Relaxed point defects in Ti2Nb2GaC3 (P63/mmc)

Each is one defect in a periodic cell, named by the atoms that it adds and removes. Nearby atoms may have rearranged, and its site needn't be the most stable one. Unless it was free, the lattice is the bulk crystal's, which may come from another functional.

One C vacancy (C41Ga14Nb28Ti28), relaxed in r2SCAN:
111
Lattice="-7.8081 -2.7048 0 6.2465 -5.4096 0 0 0 23.5486" pbc="T T T"
C -3.115 -5.425 -0.001
C -0.009 -5.424 0.001
C 3.14 -5.41 0.001
C -4.702 -2.704 -0.001
C -1.553 -2.69 -0.001
C 1.554 -2.69 0.001
Nb 1.531 -6.324 1.267
Nb -3.123 -3.606 1.274
Nb 0.004 -3.573 1.267
Nb 3.15 -3.626 1.267
Nb -1.554 -6.253 1.363
Nb -6.2 -3.642 1.363
Nb -1.616 -0.924 1.363
C 0.003 -7.214 2.655
C -4.7 -4.501 2.651
C -1.56 -4.525 2.651
C 1.562 -4.508 2.656
C 4.684 -4.505 2.655
C -3.109 -1.794 2.651
C -0.002 -1.805 2.655
Ti -3.146 -5.408 3.74
Ti 0.009 -5.411 3.743
Ti 3.119 -5.401 3.743
Ti -4.672 -2.686 3.74
Ti -1.551 -2.725 3.74
Ti 1.556 -2.712 3.743
Ti 0 0 3.718
Ga -1.571 -6.309 5.881
Ga 1.567 -6.3 5.891
Ga -6.24 -3.599 5.881
Ga -3.123 -3.606 5.884
Ga 0.007 -3.617 5.891
Ga 3.111 -3.608 5.891
Ga -1.559 -0.911 5.881
Ti -3.124 -5.409 8.024
Ti -0.001 -5.41 8.025
Ti 3.124 -5.41 8.025
Ti -4.684 -2.704 8.024
Ti -1.561 -2.706 8.024
Ti 1.562 -2.704 8.025
Ti 0 0 8.025
C 0 -7.214 9.117
C -4.685 -4.508 9.117
C -1.562 -4.508 9.117
C 1.562 -4.508 9.117
C 4.685 -4.508 9.117
C -3.123 -1.803 9.117
C -0.001 -1.803 9.117
Nb -1.561 -6.311 10.457
Nb 1.561 -6.312 10.458
Nb -6.247 -3.607 10.457
Nb -3.123 -3.606 10.458
Nb 0 -3.606 10.458
Nb 3.124 -3.607 10.458
Nb -1.562 -0.901 10.457
C -3.123 -5.41 11.775
C 0 -5.41 11.774
C 3.123 -5.41 11.774
C -4.685 -2.705 11.775
C -1.561 -2.705 11.775
C 1.562 -2.705 11.774
C 0 0 11.774
Nb 0 -7.213 13.092
Nb -4.686 -4.508 13.091
Nb -1.561 -4.509 13.091
Nb 1.562 -4.508 13.09
Nb 4.685 -4.508 13.092
Nb -3.123 -1.802 13.091
Nb 0 -1.803 13.092
C -1.561 -6.312 14.432
C 1.561 -6.311 14.431
C -6.247 -3.607 14.432
C -3.123 -3.606 14.431
C 0 -3.606 14.431
C 3.123 -3.607 14.431
C -1.562 -0.901 14.432
Ti -3.123 -5.411 15.524
Ti 0 -5.408 15.524
Ti 3.122 -5.411 15.524
Ti -4.686 -2.704 15.524
Ti -1.561 -2.704 15.524
Ti 1.563 -2.705 15.524
Ti 0 0 15.524
Ga -0.003 -7.204 17.668
Ga -4.672 -4.507 17.658
Ga -1.569 -4.498 17.658
Ga 1.562 -4.508 17.665
Ga 4.679 -4.515 17.668
Ga -3.128 -1.815 17.658
Ga 0.009 -1.805 17.668
Ti -3.118 -5.402 19.806
Ti -0.01 -5.389 19.808
Ti 3.111 -5.429 19.808
Ti -4.681 -2.713 19.806
Ti -1.571 -2.704 19.806
Ti 1.585 -2.706 19.808
Ti 0 0 19.83
C -1.56 -6.309 20.894
C 1.548 -6.321 20.898
C -6.246 -3.609 20.894
C -3.123 -3.606 20.892
C -0.001 -3.59 20.898
C 3.139 -3.614 20.898
C -1.564 -0.901 20.894
Nb 0.054 -7.19 22.186
Nb 4.638 -4.472 22.186
Nb -0.008 -1.862 22.186
Nb -4.712 -4.488 22.281
Nb -1.566 -4.541 22.281
Nb 1.562 -4.508 22.275
Nb -3.092 -1.79 22.281
